Relaxed surfaces of KIr2Si2 (I4/mmm)

Miller indices refer to the conventional cell with roughly a = 4.1 Å, c = 11.2 Å. A slab's termination, or an adsorbate's site, needn't be the most stable one. Unless it was free, the lattice is the bulk crystal's, which may come from another functional.

A (001) slab (8 Ir, 4 K and 8 Si atoms), relaxed in r2SCAN:
20
Lattice="5.819 0 0 0 5.819 0 0 0 26.4922" pbc="T T F"
K 0 0 7.774
Si 2.91 0 9.525
Si 0 2.91 9.525
Ir 1.461 1.461 10.68
Ir 4.358 1.461 10.68
Ir 1.461 4.358 10.68
Ir 4.358 4.358 10.68
Si 0 0 11.867
Si 2.91 2.91 11.901
K 2.91 0 13.246
K 0 2.91 13.246
Si 0 0 14.592
Si 2.91 2.91 14.625
Ir 1.448 1.448 15.812
Ir 4.371 1.448 15.812
Ir 1.448 4.371 15.812
Ir 4.371 4.371 15.812
Si 2.91 0 16.968
Si 0 2.91 16.968
K 2.91 2.91 18.719

A (001) slab with CO added as an adsorbate (1 C, 16 Ir, 8 K, 1 O and 16 Si atoms), relaxed in r2SCAN with the first 22 atoms held:
42
Lattice="5.819 5.819 0 -5.819 5.819 0 0 0 26.4922" pbc="T T F"
K 0 0 6.524
K 0 5.819 6.524
Si 0 2.91 8.275
Si -2.91 5.819 8.275
Si 2.91 5.819 8.275
Si 0 8.729 8.275
Ir -1.461 1.461 9.43
Ir 1.461 1.461 9.43
Ir -4.358 4.358 9.43
Ir -1.461 4.358 9.43
Ir 1.461 4.358 9.43
Ir 4.358 4.358 9.43
Ir -1.461 7.281 9.43
Ir 1.461 7.281 9.43
Si 0 0 10.617
Si 0 5.819 10.617
Si -2.91 2.91 10.651
Si 2.91 2.91 10.651
K 0 2.91 11.996
K -2.91 5.819 11.996
K 2.91 5.819 11.996
K 0 8.729 11.996
Si -0.001 5.821 13.345
Si 5.818 5.817 13.344
Si -2.911 2.909 13.374
Si -2.908 8.728 13.377
Ir -4.367 4.373 14.564
Ir -1.451 4.372 14.558
Ir 1.45 4.372 14.558
Ir 4.368 4.372 14.568
Ir -4.369 7.266 14.558
Ir -1.451 7.266 14.569
Ir 1.452 7.265 14.565
Ir 4.368 7.266 14.558
Si -0.001 2.91 15.705
Si -2.911 5.818 15.72
Si 2.909 5.82 15.72
Si 0.004 8.729 15.706
K -2.859 2.908 17.52
K 2.847 2.909 17.511
C 0.258 8.791 18.51
O -0.749 8.818 19.077
